Relaxed crystal structures

Nb2MoC3 (P63/mmc), relaxed in r2SCAN:
{"group": "P6_3/mmc", "cell": {"a": 3.097, "c": 15.745}, "sites": [["C", "2a", 0, 0, 0], ["Mo", "2b", 0, 0, 0.25], ["Nb", "4f", "1/3", "2/3", 0.081], ["C", "4f", "1/3", "2/3", 0.6688]]}

Ti2ReC3 (P63/mmc), relaxed in r2SCAN:
{"group": "P6_3/mmc", "cell": {"a": 2.98, "c": 15.577}, "sites": [["C", "2a", 0, 0, 0], ["Re", "2b", 0, 0, 0.25], ["Ti", "4f", "1/3", "2/3", 0.0789], ["C", "4f", "1/3", "2/3", 0.6687]]}

Sc2ReC3 (P63/mmc), relaxed in r2SCAN:
{"group": "P6_3/mmc", "cell": {"a": 3.1, "c": 16.318}, "sites": [["C", "2a", 0, 0, 0], ["Re", "2b", 0, 0, 0.25], ["Sc", "4f", "1/3", "2/3", 0.0855], ["C", "4f", "1/3", "2/3", 0.6757]]}

Ti2NbC3 (P63/mmc), relaxed in r2SCAN:
{"group": "P6_3/mmc", "cell": {"a": 3.085, "c": 15.281}, "sites": [["C", "2a", 0, 0, 0], ["Nb", "2b", 0, 0, 0.25], ["Ti", "4f", "1/3", "2/3", 0.0814], ["C", "4f", "1/3", "2/3", 0.6621]]}

ScMo2AlC2 (P63/mmc), relaxed in r2SCAN:
{"group": "P6_3/mmc", "cell": {"a": 3.04, "c": 19.08}, "sites": [["Sc", "2a", 0, 0, 0], ["Mo", "4f", "1/3", "2/3", 0.1377], ["Al", "2b", 0, 0, 0.25], ["C", "4f", "1/3", "2/3", 0.5759]]}

TaNb2C3 (P63/mmc), relaxed in PBEsol:
{"group": "P6_3/mmc", "cell": {"a": 3.127, "c": 15.549}, "sites": [["C", "2a", 0, 0, 0], ["Ta", "2b", 0, 0, 0.25], ["Nb", "4f", "1/3", "2/3", 0.0835], ["C", "4f", "1/3", "2/3", 0.6656]]}
